Relaxed point defects in Pr3DyO6 (R-3)

Each is one defect in a periodic cell, named by the atoms that it adds and removes. Nearby atoms may have rearranged, and its site needn't be the most stable one. Unless it was free, the lattice is the bulk crystal's, which may come from another functional.

One O vacancy (Dy6O35Pr18, charge -4, atomic moments summing to 0.8 μB), loosely relaxed in HSE06:
59
Lattice="5.0285 -8.7097 0 -5.0285 -8.7097 0 0 0 -11.6954" pbc="T T T"
O -1.244 -13.204 -10.854
O 2.072 -11.857 -10.838
O -0.803 -9.693 -10.845
O 3.268 -8.469 -10.452
O -3.917 -7.299 -10.468
O 0.631 -1.617 -10.405
Pr -2.46 -5.453 -10.254
Pr 1.544 -3.827 -10.255
Pr 0.93 -8.123 -10.246
Dy -0.013 -11.612 -9.517
Pr -0.954 -15.185 -9.256
O 1.659 -6.055 -9.349
Pr 3.566 -10.587 -9.238
Pr -2.701 -8.972 -9.179
O -1.118 -7.172 -9.212
O -0.623 -4.156 -9.238
O 0.876 -13.61 -8.791
O -2.171 -11.25 -8.799
O 1.323 -9.913 -8.763
Dy 0.007 -5.799 -7.801
O 3.74 -10.479 -6.898
O -2.878 -9.109 -6.848
Pr 0.895 -13.671 -6.468
Pr -2.195 -11.406 -6.474
Pr 1.461 -9.721 -6.436
O -1.729 -5.517 -6.383
O 1.122 -4.465 -6.373
O 0.565 -7.437 -6.344
Dy 0.025 -0.09 -5.92
Pr -1.569 -7.797 -5.361
Pr 2.454 -6.174 -5.365
Pr -0.919 -3.513 -5.336
O 1.804 -11.847 -5.11
O -0.658 -9.946 -5.114
O -1.074 -13.079 -5.041
O 3.057 -8.458 -4.684
O -3.845 -7.171 -4.739
O 0.729 -1.885 -4.689
Dy 0.021 -11.595 -3.827
O -1.25 -7.353 -3.066
O 1.988 -6.103 -3.013
O -0.739 -3.949 -3.029
Pr 2.548 -8.378 -2.471
Pr -3.509 -6.711 -2.505
Pr 0.964 -2.312 -2.474
O 0.672 -13.211 -2.321
O -1.712 -11.37 -2.326
O 1.064 -10.236 -2.303
Dy 0 -5.806 -1.95
O -0.65 -15.802 -1.543
O 3.981 -10.083 -1.536
O -3.306 -8.928 -1.546
Pr -1.527 -13.59 -1.425
Pr 2.498 -11.935 -1.402
Pr -0.963 -9.29 -1.39
O -1.981 -5.518 -0.86
O 1.235 -4.216 -0.854
O 0.728 -7.661 -0.847
Dy 0.01 -17.399 -0.069
